Relaxed structures: Ba2SrRuO6

Biaxial strain was applied to Ba2SrRuO6 in the (001) plane. Positive strain is tensile. Indices refer to the conventional cell of the ordered crystal (I4/m). The atoms and the rest of the lattice relaxed, so that the only stress is the imposed one.

Ba2SrRuO6 (I4/m), spin-polarized, not the ground state, relaxed in SOGGA11 (VASP):
{"group": "I4/m", "cell": {"a": 6.094, "c": 8.731}, "sites": [["Ba", "4d", 0, 0.5, 0.25], ["O", "4e", 0, 0, 0.2795], ["O", "8h", 0.1653, 0.7319, 0.5], ["Ru", "2b", 0, 0, 0.5], ["Sr", "2a", 0, 0, 0]]}

Ba2SrRuO6 (I4/m), -0.5% biaxial strain in the (001) plane, spin-polarized, not the ground state, relaxed in r2SCAN (our DFT code):
{"group": "I4/m", "cell": {"a": 5.947, "c": 8.72}, "sites": [["Ba", "4d", 0, 0.5, 0.25], ["O", "4e", 0, 0, 0.2762], ["O", "8h", 0.169, 0.7287, 0.5], ["Ru", "2b", 0, 0, 0.5], ["Sr", "2a", 0, 0, 0]]}

Ba2SrRuO6 (I4/m), -0.5% biaxial strain in the (001) plane, spin-polarized, not the ground state, relaxed in PBEsol (our DFT code):
{"group": "I4/m", "cell": {"a": 5.905, "c": 8.637}, "sites": [["Ba", "4d", 0, 0.5, 0.25], ["O", "4e", 0, 0, 0.276], ["O", "8h", 0.1665, 0.7244, 0.5], ["Ru", "2b", 0, 0, 0.5], ["Sr", "2a", 0, 0, 0]]}

Ba2SrRuO6 (I4/m), -0.5% biaxial strain in the (001) plane, spin-polarized, not the ground state, relaxed in SOGGA11 (VASP):
{"group": "I4/m", "cell": {"a": 6.064, "c": 8.757}, "sites": [["Ba", "4d", 0, 0.5, 0.25], ["O", "4e", 0, 0, 0.2795], ["O", "8h", 0.1644, 0.7306, 0.5], ["Ru", "2b", 0, 0, 0.5], ["Sr", "2a", 0, 0, 0]]}

Ba2SrRuO6 (I4/m), -0.5% biaxial strain in the (001) plane, spin-polarized, not the ground state, relaxed in HSE06 (our DFT code):
{"group": "I4/m", "cell": {"a": 5.911, "c": 8.751}, "sites": [["Ba", "4d", 0, 0.5, 0.25], ["O", "4e", 0, 0, 0.2758], ["O", "8h", 0.1642, 0.7288, 0.5], ["Ru", "2b", 0, 0, 0.5], ["Sr", "2a", 0, 0, 0]]}

Ba2SrRuO6 (I4/m), -1% biaxial strain in the (001) plane, spin-polarized, not the ground state, relaxed in r2SCAN (our DFT code):
{"group": "I4/m", "cell": {"a": 5.917, "c": 8.753}, "sites": [["Ba", "4d", 0, 0.5, 0.25], ["O", "4e", 0, 0, 0.2762], ["O", "8h", 0.167, 0.7266, 0.5], ["Ru", "2b", 0, 0, 0.5], ["Sr", "2a", 0, 0, 0]]}

Ba2SrRuO6 (I4/m), -1% biaxial strain in the (001) plane, spin-polarized, not the ground state, relaxed in PBEsol (our DFT code):
{"group": "I4/m", "cell": {"a": 5.875, "c": 8.669}, "sites": [["Ba", "4d", 0, 0.5, 0.25], ["O", "4e", 0, 0, 0.276], ["O", "8h", 0.1647, 0.7224, 0.5], ["Ru", "2b", 0, 0, 0.5], ["Sr", "2a", 0, 0, 0]]}

Ba2SrRuO6 (I4/m), -1% biaxial strain in the (001) plane, spin-polarized, not the ground state, relaxed in SOGGA11 (VASP):
{"group": "I4/m", "cell": {"a": 6.033, "c": 8.785}, "sites": [["Ba", "4d", 0, 0.5, 0.25], ["O", "4e", 0, 0, 0.2795], ["O", "8h", 0.1636, 0.7292, 0.5], ["Ru", "2b", 0, 0, 0.5], ["Sr", "2a", 0, 0, 0]]}

Ba2SrRuO6 (I4/m), -1% biaxial strain in the (001) plane, spin-polarized, not the ground state, relaxed in HSE06 (our DFT code):
{"group": "I4/m", "cell": {"a": 5.881, "c": 8.78}, "sites": [["Ba", "4d", 0, 0.5, 0.25], ["O", "4e", 0, 0, 0.276], ["O", "8h", 0.1628, 0.7269, 0.5], ["Ru", "2b", 0, 0, 0.5], ["Sr", "2a", 0, 0, 0]]}

Ba2SrRuO6 (I4/m), -1.5% biaxial strain in the (001) plane, spin-polarized, not the ground state, relaxed in r2SCAN (our DFT code):
{"group": "I4/m", "cell": {"a": 5.887, "c": 8.787}, "sites": [["Ba", "4d", 0, 0.5, 0.25], ["O", "4e", 0, 0, 0.2762], ["O", "8h", 0.1651, 0.7244, 0.5], ["Ru", "2b", 0, 0, 0.5], ["Sr", "2a", 0, 0, 0]]}

Ba2SrRuO6 (I4/m), -1.5% biaxial strain in the (001) plane, spin-polarized, not the ground state, relaxed in PBEsol (our DFT code):
{"group": "I4/m", "cell": {"a": 5.845, "c": 8.702}, "sites": [["Ba", "4d", 0, 0.5, 0.25], ["O", "4e", 0, 0, 0.2761], ["O", "8h", 0.1628, 0.7202, 0.5], ["Ru", "2b", 0, 0, 0.5], ["Sr", "2a", 0, 0, 0]]}

Ba2SrRuO6 (I4/m), -1.5% biaxial strain in the (001) plane, spin-polarized, not the ground state, relaxed in SOGGA11 (VASP):
{"group": "I4/m", "cell": {"a": 6.003, "c": 8.814}, "sites": [["Ba", "4d", 0, 0.5, 0.25], ["O", "4e", 0, 0, 0.2795], ["O", "8h", 0.1625, 0.7276, 0.5], ["Ru", "2b", 0, 0, 0.5], ["Sr", "2a", 0, 0, 0]]}

Ba2SrRuO6 (I4/m), -1.5% biaxial strain in the (001) plane, spin-polarized, not the ground state, relaxed in HSE06 (our DFT code):
{"group": "I4/m", "cell": {"a": 5.851, "c": 8.811}, "sites": [["Ba", "4d", 0, 0.5, 0.25], ["O", "4e", 0, 0, 0.2763], ["O", "8h", 0.1614, 0.7249, 0.5], ["Ru", "2b", 0, 0, 0.5], ["Sr", "2a", 0, 0, 0]]}

Ba2SrRuO6 (I4/m), -1.5% biaxial strain in the (001) plane, other dimensions held, spin-polarized, not the ground state, relaxed in r2SCAN (our DFT code):
{"group": "I4/m", "cell": {"a": 5.887, "c": 8.687}, "sites": [["Ba", "4d", 0, 0.5, 0.25], ["O", "4e", 0, 0, 0.2756], ["O", "8h", 0.1674, 0.7258, 0.5], ["Ru", "2b", 0, 0, 0.5], ["Sr", "2a", 0, 0, 0]]}

Ba2SrRuO6 (I4/m), -1.5% biaxial strain in the (001) plane, other dimensions held, spin-polarized, not the ground state, relaxed in PBEsol (our DFT code):
{"group": "I4/m", "cell": {"a": 5.845, "c": 8.606}, "sites": [["Ba", "4d", 0, 0.5, 0.25], ["O", "4e", 0, 0, 0.2754], ["O", "8h", 0.1649, 0.7215, 0.5], ["Ru", "2b", 0, 0, 0.5], ["Sr", "2a", 0, 0, 0]]}

Ba2SrRuO6 (I4/m), -1.5% biaxial strain in the (001) plane, other dimensions held, spin-polarized, not the ground state, relaxed in SOGGA11 (VASP):
{"group": "I4/m", "cell": {"a": 6.003, "c": 8.731}, "sites": [["Ba", "4d", 0, 0.5, 0.25], ["O", "4e", 0, 0, 0.2789], ["O", "8h", 0.1634, 0.728, 0.5], ["Ru", "2b", 0, 0, 0.5], ["Sr", "2a", 0, 0, 0]]}

Ba2SrRuO6 (I4/m), -1.5% biaxial strain in the (001) plane, other dimensions held, spin-polarized, not the ground state, relaxed in HSE06 (our DFT code):
{"group": "I4/m", "cell": {"a": 5.851, "c": 8.721}, "sites": [["Ba", "4d", 0, 0.5, 0.25], ["O", "4e", 0, 0, 0.2755], ["O", "8h", 0.1629, 0.7258, 0.5], ["Ru", "2b", 0, 0, 0.5], ["Sr", "2a", 0, 0, 0]]}
